Relaxed structures from a DFT study of C at the Σ13 (431)[-111] symmetric tilt grain boundary in bcc Mo

They can include metastable forms and reference structures, such as a clean host or a free molecule. Learned potentials proposed many of the starting structures, and made any amorphous part.

A periodic cell (CMo160), relaxed in r2SCAN with the first 24 atoms held:
161
Lattice="10.9146 0 0 -4.5478 9.2756 0 0 0 25.2111" pbc="T T T"
Mo 1.447 1.663 0.618
Mo 4.175 1.663 0.618
Mo 6.904 1.663 0.618
Mo 9.633 1.663 0.618
Mo -2.049 4.208 0.898
Mo 0.68 4.208 0.898
Mo 3.409 4.208 0.898
Mo 6.138 4.208 0.898
Mo -2.865 6.838 1.715
Mo -0.137 6.838 1.715
Mo 2.592 6.838 1.715
Mo 5.321 6.838 1.715
Mo -0.591 2.2 23.496
Mo 2.138 2.2 23.496
Mo 4.866 2.2 23.496
Mo 7.595 2.2 23.496
Mo -4.323 8.845 24.313
Mo -1.594 8.845 24.313
Mo 1.135 8.845 24.313
Mo 3.864 8.845 24.313
Mo -0.827 6.301 24.593
Mo 1.902 6.301 24.593
Mo 4.63 6.301 24.593
Mo 7.359 6.301 24.593
Mo -3.893 9.242 2.327
Mo -1.164 9.242 2.328
Mo 1.563 9.243 2.328
Mo 4.294 9.242 2.327
Mo -0.266 2.515 2.942
Mo 2.463 2.515 2.937
Mo 5.192 2.516 2.937
Mo 7.922 2.516 2.938
Mo 4.335 4.973 3.449
Mo 7.067 4.975 3.449
Mo -1.123 4.974 3.452
Mo 1.604 4.974 3.451
Mo -2.054 7.478 4.157
Mo 0.672 7.478 4.155
Mo 3.401 7.477 4.155
Mo 6.136 7.477 4.153
Mo 1.58 0.706 4.773
Mo 4.303 0.708 4.773
Mo 7.035 0.708 4.769
Mo 9.766 0.705 4.768
Mo 0.657 3.206 5.37
Mo 3.386 3.204 5.365
Mo 6.121 3.205 5.362
Mo 8.847 3.206 5.372
Mo 5.242 5.692 5.95
Mo -0.226 5.694 5.962
Mo 2.505 5.694 5.952
Mo 7.97 5.691 5.966
Mo -3.881 8.206 6.631
Mo -1.161 8.21 6.636
Mo 1.562 8.208 6.628
Mo 4.3 8.208 6.616
Mo -0.219 1.414 7.229
Mo 2.5 1.42 7.246
Mo 5.233 1.415 7.23
Mo 7.966 1.416 7.222
Mo -1.127 3.907 7.843
Mo 1.582 3.916 7.8
Mo 4.334 3.91 7.788
Mo 7.054 3.911 7.816
Mo -2.047 6.415 8.444
Mo 0.665 6.433 8.432
Mo 3.415 6.441 8.392
Mo 6.138 6.413 8.43
Mo -2.982 8.912 9.146
Mo 2.459 8.916 9.143
Mo 5.187 8.91 9.123
Mo -0.271 8.931 9.164
Mo 0.725 2.098 9.742
Mo 3.439 2.134 9.672
Mo 6.161 2.105 9.653
Mo 8.875 2.1 9.658
Mo 2.563 4.693 10.116
Mo 5.286 4.656 10.244
Mo 7.998 4.634 10.284
Mo -0.215 4.665 10.293
Mo 4.169 7.012 10.877
Mo 6.964 7.019 10.882
Mo -1.246 7.062 10.896
Mo 1.478 7.059 10.899
Mo 10.488 0.135 11.608
Mo 5.196 0.409 11.695
Mo 7.868 0.397 11.703
Mo 2.451 0.473 11.754
C 0.776 1.71 11.992
Mo -0.959 2.907 12.006
Mo 4.502 3.016 11.992
Mo 7.187 2.965 12
Mo 1.911 3.372 12.049
Mo -3.288 7.605 13.234
Mo -0.567 7.642 13.229
Mo 2.165 7.636 13.239
Mo 4.885 7.578 13.238
Mo 0.17 5.087 13.537
Mo 5.684 5.05 13.527
Mo 8.406 5.079 13.495
Mo 2.998 5.137 13.602
Mo 1.045 2.429 14.284
Mo 6.496 2.44 14.336
Mo 3.773 2.455 14.336
Mo 9.199 2.454 14.356
Mo 10.238 0.034 14.947
Mo 2.058 0.029 14.956
Mo 4.788 0.044 14.95
Mo 7.521 0.033 14.954
Mo -1.572 6.764 15.566
Mo 1.147 6.77 15.571
Mo 3.879 6.758 15.576
Mo 6.618 6.757 15.56
Mo -0.711 4.295 16.07
Mo 2.003 4.288 16.078
Mo 4.751 4.294 16.093
Mo 7.476 4.303 16.076
Mo 0.211 1.788 16.773
Mo 2.937 1.8 16.771
Mo 5.676 1.797 16.78
Mo 8.4 1.795 16.786
Mo -3.418 8.57 17.395
Mo -0.69 8.572 17.393
Mo 2.039 8.569 17.395
Mo 4.771 8.57 17.387
Mo -2.491 6.064 17.991
Mo 0.234 6.064 17.992
Mo 2.962 6.065 17.994
Mo 5.693 6.064 17.995
Mo -1.612 3.576 18.584
Mo 1.115 3.575 18.579
Mo 3.842 3.574 18.584
Mo 6.575 3.578 18.588
Mo 2.049 1.064 19.253
Mo 4.776 1.065 19.25
Mo 7.508 1.063 19.254
Mo 10.236 1.065 19.253
Mo -1.617 7.852 19.842
Mo 1.111 7.853 19.843
Mo 3.84 7.852 19.844
Mo 6.569 7.852 19.841
Mo -0.695 5.349 20.443
Mo 2.033 5.348 20.445
Mo 4.761 5.349 20.445
Mo 7.491 5.348 20.446
Mo 0.221 2.844 21.058
Mo 2.95 2.845 21.058
Mo 5.679 2.845 21.058
Mo 8.408 2.845 21.057
Mo 1.151 0.339 21.759
Mo 3.88 0.339 21.761
Mo 6.607 0.34 21.761
Mo 9.338 0.339 21.761
Mo -2.54 7.156 22.273
Mo 0.187 7.157 22.273
Mo 2.917 7.156 22.273
Mo 5.646 7.157 22.273
Mo -1.619 4.606 22.888
Mo 1.11 4.606 22.886
Mo 3.839 4.607 22.886
Mo 6.567 4.606 22.886

A periodic cell (CMo160), relaxed in r2SCAN with the first 24 atoms held:
161
Lattice="10.9146 0 0 -4.5478 9.2756 0 0 0 25.2111" pbc="T T T"
Mo 1.447 1.663 0.618
Mo 4.175 1.663 0.618
Mo 6.904 1.663 0.618
Mo 9.633 1.663 0.618
Mo -2.049 4.208 0.898
Mo 0.68 4.208 0.898
Mo 3.409 4.208 0.898
Mo 6.138 4.208 0.898
Mo -2.865 6.838 1.715
Mo -0.137 6.838 1.715
Mo 2.592 6.838 1.715
Mo 5.321 6.838 1.715
Mo -0.591 2.2 23.496
Mo 2.138 2.2 23.496
Mo 4.866 2.2 23.496
Mo 7.595 2.2 23.496
Mo -4.323 8.845 24.313
Mo -1.594 8.845 24.313
Mo 1.135 8.845 24.313
Mo 3.864 8.845 24.313
Mo -0.827 6.301 24.593
Mo 1.902 6.301 24.593
Mo 4.63 6.301 24.593
Mo 7.359 6.301 24.593
Mo -3.895 9.237 2.325
Mo -1.167 9.236 2.323
Mo 1.563 9.236 2.322
Mo 4.291 9.236 2.325
Mo -0.273 2.505 2.938
Mo 2.455 2.506 2.938
Mo 5.185 2.506 2.938
Mo 7.913 2.505 2.938
Mo -1.133 4.961 3.449
Mo 1.598 4.962 3.448
Mo 4.326 4.962 3.449
Mo 7.054 4.962 3.449
Mo -2.061 7.46 4.154
Mo 0.668 7.459 4.151
Mo 3.397 7.459 4.152
Mo 6.126 7.459 4.153
Mo 1.569 0.685 4.765
Mo 4.299 0.686 4.763
Mo 7.028 0.685 4.765
Mo 9.758 0.685 4.765
Mo 0.645 3.187 5.368
Mo 3.375 3.187 5.369
Mo 6.102 3.188 5.368
Mo 8.831 3.187 5.369
Mo -0.235 5.667 5.957
Mo 2.494 5.668 5.961
Mo 5.221 5.669 5.964
Mo 7.947 5.667 5.962
Mo -3.9 8.176 6.626
Mo -1.173 8.174 6.62
Mo 1.562 8.172 6.617
Mo 4.293 8.171 6.622
Mo -0.234 1.386 7.219
Mo 2.493 1.388 7.217
Mo 5.223 1.386 7.213
Mo 7.954 1.386 7.213
Mo -1.162 3.885 7.824
Mo 1.568 3.885 7.822
Mo 4.296 3.886 7.828
Mo 7.02 3.888 7.827
Mo -2.081 6.379 8.428
Mo 0.657 6.377 8.429
Mo 3.388 6.378 8.441
Mo 6.106 6.379 8.449
Mo -3.009 8.882 9.13
Mo -0.277 8.876 9.095
Mo 2.475 8.876 9.098
Mo 5.184 8.885 9.132
Mo 3.405 2.071 9.642
Mo 6.142 2.079 9.633
Mo 8.867 2.071 9.647
Mo 0.681 2.07 9.651
Mo -0.235 4.606 10.267
Mo 2.498 4.597 10.289
Mo 5.203 4.597 10.308
Mo 7.939 4.613 10.279
Mo -1.279 7.008 10.857
Mo 1.479 7.007 10.864
Mo 4.194 7.018 10.894
Mo 6.908 7.018 10.892
Mo 5.203 0.297 11.516
Mo 7.933 0.38 11.642
Mo 2.459 0.356 11.663
Mo 10.655 0.389 11.674
Mo 4.432 2.79 12.028
Mo -1.029 2.927 11.987
Mo 1.706 2.899 11.995
Mo 7.158 2.907 11.98
Mo -0.602 7.53 13.156
Mo -3.324 7.603 13.21
Mo 2.169 7.644 13.178
Mo 4.872 7.647 13.233
Mo 2.92 5.13 13.439
Mo 0.203 5.051 13.496
Mo 5.655 5.092 13.468
Mo 8.366 5.052 13.483
Mo 9.182 2.442 14.337
Mo 0.96 2.498 14.338
Mo 6.49 2.533 14.327
Mo 4.597 0.344 14.355
Mo 3.645 2.682 14.374
Mo 2.02 0.092 14.878
Mo 10.236 0.056 14.949
Mo 7.449 0.055 14.968
Mo -1.602 6.78 15.52
Mo 6.611 6.789 15.54
Mo 1.127 6.859 15.533
Mo 3.882 6.794 15.551
C 1.019 9.014 15.994
Mo -0.727 4.345 16.063
Mo 7.463 4.327 16.066
Mo 1.976 4.375 16.096
Mo 4.741 4.37 16.087
Mo 5.644 1.792 16.739
Mo 0.207 1.829 16.777
Mo 2.909 1.845 16.754
Mo 8.408 1.826 16.79
Mo -0.653 8.623 17.294
Mo -3.409 8.597 17.368
Mo 4.809 8.59 17.392
Mo 2.184 8.542 17.573
Mo -2.483 6.104 17.976
Mo 0.232 6.106 17.994
Mo 2.971 6.068 17.999
Mo 5.699 6.086 17.99
Mo -1.61 3.611 18.577
Mo 1.109 3.602 18.578
Mo 3.853 3.589 18.573
Mo 6.578 3.605 18.58
Mo 2.065 1.08 19.23
Mo 4.787 1.087 19.246
Mo 7.527 1.106 19.275
Mo 10.248 1.085 19.256
Mo -1.61 7.876 19.826
Mo 6.585 7.87 19.838
Mo 1.102 7.864 19.87
Mo 3.883 7.86 19.887
Mo -0.697 5.365 20.442
Mo 2.04 5.36 20.446
Mo 4.77 5.36 20.446
Mo 7.499 5.369 20.439
Mo 2.953 2.853 21.05
Mo 0.227 2.857 21.052
Mo 5.679 2.86 21.058
Mo 8.412 2.865 21.063
Mo 1.159 0.348 21.755
Mo 9.348 0.348 21.767
Mo 3.879 0.352 21.758
Mo 6.613 0.35 21.765
Mo -2.536 7.167 22.272
Mo 0.184 7.165 22.276
Mo 2.92 7.162 22.279
Mo 5.66 7.162 22.284
Mo -1.619 4.611 22.883
Mo 1.11 4.607 22.887
Mo 3.839 4.608 22.887
Mo 6.568 4.61 22.886

A periodic cell (CMo160), relaxed in r2SCAN with the first 24 atoms held:
161
Lattice="10.9146 0 0 -4.5478 9.2756 0 0 0 25.2111" pbc="T T T"
Mo 1.447 1.663 0.618
Mo 4.175 1.663 0.618
Mo 6.904 1.663 0.618
Mo 9.633 1.663 0.618
Mo -2.049 4.208 0.898
Mo 0.68 4.208 0.898
Mo 3.409 4.208 0.898
Mo 6.138 4.208 0.898
Mo -2.865 6.838 1.715
Mo -0.137 6.838 1.715
Mo 2.592 6.838 1.715
Mo 5.321 6.838 1.715
Mo -0.591 2.2 23.496
Mo 2.138 2.2 23.496
Mo 4.866 2.2 23.496
Mo 7.595 2.2 23.496
Mo -4.323 8.845 24.313
Mo -1.594 8.845 24.313
Mo 1.135 8.845 24.313
Mo 3.864 8.845 24.313
Mo -0.827 6.301 24.593
Mo 1.902 6.301 24.593
Mo 4.63 6.301 24.593
Mo 7.359 6.301 24.593
Mo -3.897 9.255 2.325
Mo -1.17 9.256 2.325
Mo 1.564 9.254 2.324
Mo 4.293 9.252 2.325
Mo -0.264 2.539 2.933
Mo 2.464 2.54 2.942
Mo 5.191 2.541 2.941
Mo 7.921 2.535 2.938
Mo -1.119 4.992 3.451
Mo 1.613 4.997 3.455
Mo 4.336 4.998 3.459
Mo 7.062 4.995 3.458
Mo -2.057 7.509 4.148
Mo 0.675 7.509 4.145
Mo 3.408 7.504 4.153
Mo 6.131 7.504 4.154
Mo 4.311 0.749 4.764
Mo 7.045 0.747 4.762
Mo 9.773 0.746 4.768
Mo 1.577 0.753 4.763
Mo 0.672 3.249 5.385
Mo 8.857 3.246 5.367
Mo 3.384 3.253 5.387
Mo 6.118 3.252 5.377
Mo -0.222 5.734 5.934
Mo 2.51 5.739 5.971
Mo 5.229 5.738 5.982
Mo 7.969 5.737 5.957
Mo -3.886 8.257 6.621
Mo -1.185 8.292 6.596
Mo 1.59 8.281 6.604
Mo 4.31 8.255 6.626
Mo -0.198 1.479 7.223
Mo 2.514 1.489 7.227
Mo 5.246 1.481 7.221
Mo 7.981 1.477 7.222
Mo -1.117 3.974 7.832
Mo 7.077 3.962 7.814
Mo 1.621 4.016 7.921
Mo 4.35 3.962 7.858
Mo 0.553 6.601 8.296
Mo -2.068 6.479 8.418
Mo 6.152 6.481 8.428
Mo 3.37 6.425 8.486
Mo -2.976 8.984 9.137
Mo -0.281 9.048 9.121
Mo 2.49 9.031 9.11
Mo 5.221 8.996 9.118
C 1.752 5.442 9.541
Mo 0.733 2.117 9.674
Mo 3.447 2.177 9.691
Mo 6.194 2.16 9.676
Mo 8.93 2.174 9.666
Mo -0.109 4.727 10.279
Mo 5.368 4.7 10.252
Mo 8.03 4.699 10.267
Mo 1.419 7.263 10.75
Mo -1.269 7.138 10.844
Mo 4.304 7.252 10.823
Mo 6.972 7.123 10.864
Mo 2.909 5.074 11.2
Mo 7.986 0.444 11.748
Mo -0.21 0.44 11.781
Mo 2.531 0.441 11.776
Mo 5.262 0.457 11.768
Mo 1.748 2.923 11.997
Mo -0.965 2.982 11.991
Mo 4.511 2.964 12.027
Mo 7.245 2.999 11.998
Mo 2.178 7.389 13.148
Mo -3.296 7.52 13.229
Mo -0.536 7.487 13.193
Mo 4.885 7.456 13.228
Mo 0.2 4.954 13.572
Mo 5.645 4.952 13.588
Mo 8.382 4.979 13.566
Mo 2.92 4.857 13.806
Mo 1.028 2.329 14.307
Mo 3.774 2.319 14.348
Mo 6.501 2.351 14.32
Mo 9.226 2.351 14.309
Mo -2.505 9.206 14.927
Mo 0.236 9.198 14.902
Mo 2.939 9.201 14.88
Mo 5.665 9.215 14.908
Mo -1.581 6.682 15.558
Mo 1.138 6.681 15.574
Mo 3.875 6.692 15.595
Mo 6.601 6.679 15.567
Mo -0.718 4.21 16.079
Mo 1.999 4.199 16.15
Mo 4.769 4.204 16.133
Mo 7.475 4.218 16.085
Mo 0.202 1.706 16.774
Mo 2.937 1.707 16.778
Mo 5.672 1.71 16.766
Mo 8.391 1.712 16.757
Mo -3.432 8.501 17.383
Mo -0.699 8.5 17.383
Mo 2.03 8.504 17.378
Mo 4.754 8.504 17.381
Mo -2.497 6.002 17.991
Mo 0.223 6.007 18
Mo 2.955 6.003 18.008
Mo 5.691 6.003 18.004
Mo -1.618 3.515 18.583
Mo 1.108 3.512 18.593
Mo 3.848 3.512 18.599
Mo 6.577 3.512 18.593
Mo 7.502 1.013 19.247
Mo 10.228 1.012 19.246
Mo 2.047 1.01 19.253
Mo 4.775 1.012 19.25
Mo -1.624 7.81 19.841
Mo 1.105 7.811 19.841
Mo 3.835 7.813 19.842
Mo 6.563 7.81 19.841
Mo -0.699 5.309 20.447
Mo 2.031 5.311 20.448
Mo 4.761 5.309 20.448
Mo 7.491 5.309 20.448
Mo 0.219 2.811 21.057
Mo 2.948 2.811 21.061
Mo 5.68 2.811 21.061
Mo 8.408 2.811 21.057
Mo 1.145 0.315 21.762
Mo 3.877 0.315 21.764
Mo 6.604 0.315 21.763
Mo 9.332 0.315 21.764
Mo -2.542 7.135 22.271
Mo 0.185 7.135 22.271
Mo 2.914 7.135 22.272
Mo 5.644 7.135 22.272
Mo -1.616 4.594 22.889
Mo 1.111 4.594 22.891
Mo 3.841 4.594 22.89
Mo 6.569 4.595 22.887

A periodic cell (CMo160), relaxed in r2SCAN with the first 24 atoms held:
161
Lattice="10.9146 0 0 -4.5478 9.2756 0 0 0 25.2111" pbc="T T T"
Mo 1.447 1.663 0.618
Mo 4.175 1.663 0.618
Mo 6.904 1.663 0.618
Mo 9.633 1.663 0.618
Mo -2.049 4.208 0.898
Mo 0.68 4.208 0.898
Mo 3.409 4.208 0.898
Mo 6.138 4.208 0.898
Mo -2.865 6.838 1.715
Mo -0.137 6.838 1.715
Mo 2.592 6.838 1.715
Mo 5.321 6.838 1.715
Mo -0.591 2.2 23.496
Mo 2.138 2.2 23.496
Mo 4.866 2.2 23.496
Mo 7.595 2.2 23.496
Mo -4.323 8.845 24.313
Mo -1.594 8.845 24.313
Mo 1.135 8.845 24.313
Mo 3.864 8.845 24.313
Mo -0.827 6.301 24.593
Mo 1.902 6.301 24.593
Mo 4.63 6.301 24.593
Mo 7.359 6.301 24.593
Mo -3.894 9.235 2.325
Mo -1.167 9.235 2.324
Mo 1.563 9.234 2.323
Mo 4.292 9.233 2.326
Mo -0.273 2.501 2.941
Mo 2.455 2.502 2.94
Mo 5.183 2.501 2.94
Mo 7.913 2.501 2.94
Mo 1.597 4.957 3.45
Mo -1.133 4.957 3.451
Mo 4.325 4.957 3.451
Mo 7.053 4.957 3.452
Mo -2.062 7.452 4.156
Mo 0.668 7.453 4.152
Mo 3.399 7.453 4.154
Mo 6.127 7.452 4.156
Mo 1.569 0.677 4.767
Mo 4.298 0.678 4.765
Mo 7.028 0.677 4.765
Mo 9.757 0.678 4.766
Mo 0.643 3.179 5.373
Mo 3.372 3.18 5.372
Mo 6.101 3.18 5.372
Mo 8.829 3.178 5.373
Mo -0.238 5.655 5.964
Mo 2.492 5.657 5.966
Mo 5.218 5.658 5.969
Mo 7.946 5.656 5.966
Mo -3.902 8.161 6.629
Mo -1.174 8.158 6.623
Mo 1.563 8.156 6.616
Mo 4.292 8.157 6.622
Mo -0.236 1.372 7.222
Mo 2.488 1.377 7.215
Mo 5.22 1.371 7.209
Mo 7.952 1.371 7.215
Mo -1.171 3.871 7.834
Mo 1.563 3.871 7.833
Mo 4.292 3.872 7.835
Mo 7.016 3.873 7.834
Mo -2.085 6.357 8.445
Mo 0.653 6.353 8.44
Mo 3.384 6.359 8.451
Mo 6.107 6.358 8.456
Mo -0.285 8.844 9.074
Mo -3.006 8.86 9.131
Mo 2.474 8.852 9.091
Mo 5.189 8.863 9.131
Mo 3.404 2.053 9.641
Mo 6.132 2.058 9.632
Mo 0.679 2.053 9.653
Mo 8.858 2.052 9.651
Mo -0.249 4.582 10.293
Mo 2.495 4.577 10.308
Mo 5.204 4.579 10.325
Mo 7.922 4.576 10.307
Mo -1.273 6.976 10.878
Mo 1.475 6.977 10.884
Mo 4.208 7.001 10.899
Mo 6.931 6.996 10.911
Mo 5.176 0.242 11.46
Mo 2.468 0.324 11.647
Mo 7.912 0.333 11.622
Mo 10.645 0.355 11.643
Mo 4.44 2.788 12.05
Mo 7.143 2.835 12.008
Mo -1.039 2.885 11.992
Mo 1.718 2.863 12.005
Mo -3.276 7.644 13.229
Mo -0.56 7.552 13.23
Mo 2.235 7.662 13.189
Mo 4.941 7.66 13.22
Mo 0.257 5.086 13.426
Mo 8.394 5.088 13.404
Mo 2.96 5.131 13.45
Mo 5.705 5.114 13.45
Mo 5.095 0.501 14.086
Mo 1.026 2.496 14.353
Mo 9.261 2.493 14.361
Mo 6.555 2.628 14.44
Mo 3.691 2.672 14.406
Mo 2.199 0.098 14.942
Mo 7.625 0.097 14.973
Mo 10.299 0.075 14.955
C -0.474 8.348 15.231
Mo -1.66 6.643 15.541
Mo 3.907 6.819 15.54
Mo 1.143 6.9 15.521
Mo 6.618 6.809 15.551
Mo -0.682 4.325 16.076
Mo 7.479 4.343 16.102
Mo 2.004 4.401 16.09
Mo 4.747 4.402 16.101
Mo 0.256 1.83 16.784
Mo 5.678 1.847 16.789
Mo 8.442 1.846 16.796
Mo 2.969 1.878 16.798
Mo -0.654 8.623 17.316
Mo -3.387 8.606 17.38
Mo 2.08 8.642 17.375
Mo 4.805 8.612 17.404
Mo -2.483 6.1 18.01
Mo 0.235 6.118 17.983
Mo 2.959 6.131 17.978
Mo 5.701 6.111 17.995
Mo -1.595 3.611 18.59
Mo 1.133 3.624 18.584
Mo 3.853 3.632 18.591
Mo 6.581 3.611 18.589
Mo 2.076 1.095 19.246
Mo 4.799 1.104 19.245
Mo 7.523 1.101 19.254
Mo 10.26 1.096 19.254
Mo -1.601 7.89 19.838
Mo 1.116 7.891 19.827
Mo 3.847 7.889 19.836
Mo 6.585 7.885 19.845
Mo -0.683 5.381 20.446
Mo 2.038 5.383 20.439
Mo 4.769 5.38 20.441
Mo 7.501 5.379 20.449
Mo 0.233 2.868 21.056
Mo 2.956 2.868 21.058
Mo 5.684 2.868 21.061
Mo 8.415 2.868 21.058
Mo 1.162 0.355 21.756
Mo 3.889 0.358 21.751
Mo 6.616 0.359 21.759
Mo 9.345 0.357 21.758
Mo -2.535 7.171 22.274
Mo 0.193 7.175 22.269
Mo 2.919 7.175 22.268
Mo 5.65 7.174 22.273
Mo -1.615 4.614 22.886
Mo 1.111 4.614 22.885
Mo 3.837 4.617 22.883
Mo 6.568 4.615 22.884

A periodic cell (CMo160), relaxed in r2SCAN with the first 24 atoms held:
161
Lattice="10.9146 0 0 -4.5478 9.2756 0 0 0 25.2111" pbc="T T T"
Mo 1.447 1.663 0.618
Mo 4.175 1.663 0.618
Mo 6.904 1.663 0.618
Mo 9.633 1.663 0.618
Mo -2.049 4.208 0.898
Mo 0.68 4.208 0.898
Mo 3.409 4.208 0.898
Mo 6.138 4.208 0.898
Mo -2.865 6.838 1.715
Mo -0.137 6.838 1.715
Mo 2.592 6.838 1.715
Mo 5.321 6.838 1.715
Mo -0.591 2.2 23.496
Mo 2.138 2.2 23.496
Mo 4.866 2.2 23.496
Mo 7.595 2.2 23.496
Mo -4.323 8.845 24.313
Mo -1.594 8.845 24.313
Mo 1.135 8.845 24.313
Mo 3.864 8.845 24.313
Mo -0.827 6.301 24.593
Mo 1.902 6.301 24.593
Mo 4.63 6.301 24.593
Mo 7.359 6.301 24.593
Mo -3.883 9.239 2.326
Mo -1.157 9.24 2.329
Mo 1.57 9.24 2.328
Mo 4.301 9.242 2.324
Mo -0.255 2.511 2.943
Mo 2.473 2.507 2.939
Mo 5.203 2.508 2.939
Mo 7.933 2.51 2.937
Mo 1.616 4.969 3.447
Mo 4.347 4.967 3.446
Mo 7.084 4.967 3.439
Mo -1.11 4.971 3.453
Mo 3.416 7.476 4.147
Mo 6.15 7.475 4.148
Mo -2.039 7.474 4.162
Mo 0.683 7.475 4.16
Mo 1.6 0.697 4.777
Mo 4.329 0.691 4.781
Mo 7.053 0.7 4.776
Mo 9.782 0.706 4.772
Mo 0.676 3.196 5.37
Mo 3.409 3.189 5.367
Mo 6.145 3.19 5.364
Mo 8.863 3.205 5.372
Mo 2.518 5.678 5.932
Mo 5.287 5.673 5.914
Mo -0.205 5.69 5.966
Mo 7.989 5.69 5.96
Mo -3.859 8.208 6.631
Mo 1.596 8.196 6.64
Mo 4.339 8.218 6.605
Mo -1.125 8.19 6.657
Mo -0.202 1.415 7.231
Mo 2.539 1.398 7.243
Mo 7.981 1.406 7.243
Mo 5.268 1.387 7.252
Mo -1.122 3.916 7.818
Mo 1.604 3.898 7.805
Mo 4.372 3.876 7.786
Mo 7.07 3.902 7.822
Mo 3.556 6.373 8.252
Mo -2.038 6.421 8.447
Mo 6.187 6.427 8.422
Mo 0.728 6.441 8.503
Mo -2.976 8.948 9.156
Mo -0.245 8.912 9.23
Mo 2.488 8.87 9.216
Mo 5.216 8.932 9.157
Mo 0.729 2.119 9.673
Mo 3.461 2.1 9.678
Mo 6.186 2.099 9.686
Mo 8.898 2.099 9.67
C 2.336 6.838 9.871
Mo 2.638 4.651 10.145
Mo 5.297 4.663 10.24
Mo -0.251 4.628 10.263
Mo 7.979 4.671 10.269
Mo -1.371 7.111 10.915
Mo 4.178 7.066 10.871
Mo 6.908 7.085 10.892
Mo 1.121 6.429 11.452
Mo -0.194 0.471 11.74
Mo 2.508 0.481 11.774
Mo 5.233 0.467 11.803
Mo 7.994 0.518 11.791
Mo -1.031 2.973 12.005
Mo 4.453 3.014 11.985
Mo 7.172 3.006 12.002
Mo 1.721 3.122 11.98
Mo -3.372 7.601 13.241
Mo 4.846 7.618 13.227
Mo -0.678 7.608 13.284
Mo 2.132 7.696 13.252
Mo 2.906 5.064 13.546
Mo 5.599 5.058 13.525
Mo 8.334 5.053 13.55
Mo 0.118 5.041 13.624
Mo 1.005 2.441 14.304
Mo 3.716 2.436 14.314
Mo 6.448 2.444 14.328
Mo 9.18 2.434 14.341
Mo 1.99 0.038 14.946
Mo 10.189 0.036 14.938
Mo 4.728 0.042 14.951
Mo 7.472 0.045 14.964
Mo -1.634 6.767 15.59
Mo 1.112 6.767 15.566
Mo 3.835 6.766 15.56
Mo 6.561 6.759 15.568
Mo -0.754 4.291 16.099
Mo 1.977 4.294 16.087
Mo 4.704 4.298 16.074
Mo 7.428 4.298 16.077
Mo 0.176 1.791 16.776
Mo 2.906 1.797 16.77
Mo 5.631 1.798 16.775
Mo 8.362 1.796 16.784
Mo -3.459 8.573 17.396
Mo -0.727 8.57 17.394
Mo 2.002 8.57 17.401
Mo 4.733 8.57 17.395
Mo -2.533 6.066 18.001
Mo 0.2 6.064 18.003
Mo 2.93 6.064 17.993
Mo 5.655 6.064 17.993
Mo -1.642 3.579 18.585
Mo 1.091 3.575 18.587
Mo 3.815 3.575 18.587
Mo 6.541 3.576 18.587
Mo 2.023 1.065 19.252
Mo 4.751 1.065 19.253
Mo 7.48 1.064 19.255
Mo 10.209 1.066 19.254
Mo -1.643 7.853 19.845
Mo 1.087 7.853 19.845
Mo 3.816 7.852 19.845
Mo 6.544 7.853 19.846
Mo -0.716 5.349 20.446
Mo 2.013 5.348 20.446
Mo 4.74 5.349 20.445
Mo 7.469 5.348 20.446
Mo 0.204 2.846 21.058
Mo 2.934 2.845 21.058
Mo 5.661 2.845 21.058
Mo 8.39 2.845 21.059
Mo 1.137 0.339 21.761
Mo 3.865 0.339 21.762
Mo 6.594 0.339 21.762
Mo 9.323 0.339 21.763
Mo -2.552 7.157 22.274
Mo 0.177 7.156 22.273
Mo 2.906 7.156 22.273
Mo 5.633 7.156 22.273
Mo -1.629 4.607 22.888
Mo 1.1 4.607 22.887
Mo 3.829 4.607 22.886
Mo 6.557 4.608 22.886
